Relaxed crystal structures

Sr2Co2GaC (Immm), relaxed in r2SCAN:
{"group": "Immm", "cell": {"a": 4.165, "b": 6.082, "c": 9.457}, "sites": [["Sr", "4i", 0, 0, 0.3124], ["Co", "4g", 0, 0.2068, 0], ["Ga", "2b", 0, 0.5, 0.5], ["C", "2d", 0.5, 0, 0.5]]}

Co2PdPt (P4/mmm), relaxed in r2SCAN:
{"group": "P4/mmm", "cell": {"a": 3.796, "c": 3.703}, "sites": [["Pt", "1a", 0, 0, 0], ["Pd", "1c", 0.5, 0.5, 0], ["Co", "2e", 0, 0.5, 0.5]]}

MnCo2As (I-4), relaxed in r2SCAN:
{"group": "I-4", "cell": {"a": 9.31, "c": 4.749}, "sites": [["Co", "8g", 0.0781, 0.0961, 0.2417], ["Co", "8g", 0.3459, 0.0284, 0.9967], ["Mn", "8g", 0.1705, 0.2073, 0.7903], ["As", "8g", 0.2985, 0.0338, 0.4981]]}
